Relaxed surfaces of Hf2Te3 (R-3)

Miller indices refer to the conventional cell with roughly a = 7.0 Å, c = 19.8 Å. A slab's termination, or an adsorbate's site, needn't be the most stable one. Unless it was free, the lattice is the bulk crystal's, which may come from another functional.

A (2-1-16) slab (20 Hf and 30 Te atoms), relaxed in r2SCAN:
50
Lattice="10.4448 0 0 -4.7105 11.1987 0 0 0 25.6428" pbc="T T F"
Te -0.469 10.784 7.408
Te 2.558 3.281 7.538
Te 1.079 6.998 7.476
Te 9.42 1.753 7.832
Te 6.354 9.201 8.153
Hf 6.724 0.647 8.288
Hf 1.671 0.679 8.265
Hf 0.062 4.479 8.286
Te 7.828 5.518 8.282
Hf -1.405 8.133 8.345
Te 4.097 6.141 9.931
Te 2.855 9.831 9.943
Te 5.701 2.531 9.989
Hf 6.75 7.267 10.33
Hf 0.118 10.854 10.343
Hf 1.487 7.391 10.37
Hf 2.944 3.48 10.456
Te 2.079 0.715 10.944
Te 0.345 4.717 10.981
Te -1.108 8.336 11.079
Te 8.858 1.518 12.33
Te 7.344 5.257 12.381
Te 5.794 9.082 12.407
Hf 1.024 2.627 12.821
Hf 6.246 2.627 12.821
Hf 4.735 6.424 12.777
Hf 3.047 10.03 12.866
Te 1.988 7.371 13.235
Te 3.634 3.737 13.313
Te 0.438 11.196 13.262
Te -1.555 8.117 14.564
Te 1.703 0.538 14.662
Te -0.032 4.54 14.699
Hf 9.548 1.774 15.187
Hf 7.664 5.599 15.3
Hf 6.295 9.063 15.273
Hf 1.032 9.186 15.313
Te 6.792 2.724 15.654
Te 4.927 6.622 15.7
Te 3.685 10.313 15.712
Hf -1.258 8.321 17.298
Hf 1.985 0.776 17.357
Hf 0.377 4.575 17.378
Hf 5.768 4.608 17.355
Te -0.046 10.935 17.361
Te 1.428 7.253 17.49
Te 3.072 3.502 17.811
Te -0.51 1.973 18.105
Te -2.193 5.669 18.235
Te -3.741 9.455 18.167

A (0001) slab (16 Hf and 24 Te atoms), relaxed in r2SCAN:
40
Lattice="7.0142 0 0 0 12.149 0 0 0 28.1899" pbc="T T F"
Hf 6.992 0.001 8.006
Te 2.354 8.082 9.025
Te 5.765 9.947 9.038
Te 2.528 12.112 8.987
Te 5.779 2.195 9.064
Te 2.289 4.068 9.055
Te 5.864 6.039 9.065
Hf 3.519 6.06 10.705
Hf 0.085 8.007 10.733
Hf 3.397 2.072 10.771
Hf 0.071 12.137 10.755
Hf 0.043 4.111 10.91
Hf 3.431 10.052 10.892
Te 4.675 0.058 12.435
Te 1.2 1.977 12.548
Te 4.596 4.043 12.517
Te 4.742 8.02 12.499
Te 1.079 10.06 12.529
Te 1.248 6.14 12.573
Hf 6.989 4.071 14.119
Hf 3.532 10.103 14.071
Te 2.307 0.048 15.642
Te 2.259 8.034 15.617
Te 2.428 4.114 15.66
Te 5.779 6.153 15.691
Te 5.925 10.131 15.673
Te 5.846 1.967 15.755
Hf 0.076 4.122 17.298
Hf 3.464 10.063 17.28
Hf 3.436 2.037 17.435
Hf 0.111 12.102 17.419
Hf 3.422 6.167 17.457
Hf 7.003 8.113 17.485
Te 4.658 8.135 19.125
Te 1.219 10.106 19.134
Te 4.742 11.979 19.126
Te 0.979 2.062 19.203
Te 4.756 4.227 19.152
Te 1.154 6.091 19.165
Hf 3.529 2.024 20.184

A (10-11) slab (24 Hf and 36 Te atoms), relaxed in r2SCAN:
60
Lattice="7.7391 0 0 -1.3818 12.5053 0 0 0 32.4209" pbc="T T F"
Te -0.271 11.325 7.531
Te 4.775 7.023 7.94
Hf -0.629 8.572 8.337
Te 0.841 6.175 8.705
Te 3.66 12.208 8.863
Te 3.646 3.492 9.612
Hf 6.036 5.06 9.677
Hf 1.243 10.79 9.865
Hf 6.236 12.42 10.181
Hf 3.255 6.217 10.307
Te -0.245 2.788 10.725
Te 6.289 9.66 10.653
Te 3.028 8.979 11.01
Hf 4.936 1.382 11.145
Hf 0.442 7.667 11.261
Te 2.308 0.177 11.923
Te 5.601 6.377 12.076
Te 1.862 5.573 12.807
Te 4.922 11.999 12.845
Hf 2.43 10.591 13.239
Hf 7.094 4.246 13.256
Te 4.527 2.941 13.695
Te 0.001 9.214 13.818
Te 0.751 2.141 14.641
Te 3.883 8.498 14.692
Hf 1.338 7.123 15.275
Hf 5.9 0.963 15.367
Te 6.591 5.709 15.719
Te 2.039 12 15.751
Hf 3.179 2.318 16.21
Hf 6.357 8.571 16.21
Te 2.937 5.142 16.67
Te 6.123 11.433 16.702
Hf 0.457 3.673 17.054
Hf 3.638 10.02 17.146
Te 1.093 8.644 17.729
Te 5.606 2.495 17.78
Te 4.975 7.928 18.603
Te 1.83 1.695 18.726
Hf 7.002 0.39 19.165
Hf 2.545 6.551 19.182
Te 0.053 5.143 19.576
Te 3.114 11.569 19.614
Te -0.626 10.765 20.345
Te 4.049 4.46 20.498
Hf 4.534 9.475 21.16
Hf 1.421 3.255 21.276
Te 1.948 8.163 21.411
Te 6.602 1.849 21.696
Te 6.426 7.482 21.768
Hf 1.72 10.925 22.114
Hf 6.479 4.723 22.239
Hf 3.732 6.353 22.556
Hf -1.06 12.082 22.744
Te 2.711 1.145 22.809
Te 1.316 4.934 23.558
Te 4.135 10.967 23.716
Hf 5.604 8.57 24.084
Te 0.201 10.119 24.481
Te 5.247 5.817 24.89

A (11-20) slab (12 Hf and 18 Te atoms), relaxed in r2SCAN:
30
Lattice="7.7391 0 0 1.3818 10.353 0 0 0 24.4579" pbc="T T F"
Te 6.595 6.486 7.112
Te 0.55 2.681 7.528
Te 3.983 9.565 7.496
Hf 0.183 0.098 8.715
Hf 8.257 5.286 8.978
Hf 6.399 8.589 8.956
Hf 2.758 1.601 9.083
Te 3.193 4.396 9.774
Te 5.407 0.972 9.922
Te 1.256 7.828 9.99
Te 6.959 4.137 11.089
Te 4.758 7.781 11.052
Te 1.269 0.785 11.272
Hf 7.287 6.864 12.147
Hf 3.87 0 12.229
Hf 4.56 5.176 12.229
Hf 1.834 3.488 12.311
Te 7.852 9.568 13.186
Te 4.363 2.572 13.406
Te 2.162 6.216 13.368
Te 7.865 2.525 14.468
Te 3.714 9.38 14.535
Te 5.928 5.957 14.684
Hf 6.363 8.752 15.375
Hf 2.722 1.764 15.502
Hf 0.863 5.067 15.48
Hf 8.938 10.255 15.743
Te 8.57 7.672 16.93
Te 5.137 0.788 16.962
Te 2.526 3.867 17.346

A (2-1-13) slab (16 Hf and 24 Te atoms), relaxed in r2SCAN with the first 11 atoms held:
40
Lattice="7.7391 0 0 3.1786 11.7258 0 0 0 27.5101" pbc="T T F"
Hf 7.739 6.294 12
Te 1.334 1.81 13.28
Te 3.421 9.478 13.296
Te 2.441 5.643 13.404
Hf 3.87 3.147 13.549
Hf 5.032 7.028 13.492
Hf 5.886 10.992 13.605
Te 5.298 0.651 13.693
Te 6.405 4.484 13.817
Te 7.496 8.541 13.801
Hf 0 0 15.097
Te 2.641 1.508 7.46
Hf 4.519 0.874 9.211
Te 7.27 0.092 9.601
Te 8.105 4.133 10.043
Te 9.173 7.948 9.965
Hf 1.903 1.681 10.353
Te 5.279 6.965 10.53
Hf 3.782 9.416 10.616
Te 4.402 3.193 10.701
Hf 2.728 5.49 10.68
Te 6.339 10.699 10.674
Te 3.432 3.229 16.411
Te 4.419 7.191 16.371
Te 5.647 11.109 16.492
Hf 5.092 0.817 16.649
Te 8.47 6.069 16.573
Te 7.608 2.322 16.676
Te 9.541 9.844 16.689
Hf 6.966 8.469 16.765
Hf 5.922 4.714 16.865
Hf 2.96 5.472 18.266
Hf 6.855 2.822 19.228
Hf 8.61 9.72 19.242
Hf 7.847 6.302 19.289
Te 6.14 8.642 19.554
Te 4.998 0.758 19.663
Te 5.311 5.02 19.781
Te 1.52 3.833 20.17
Te 2.492 7.676 20.154
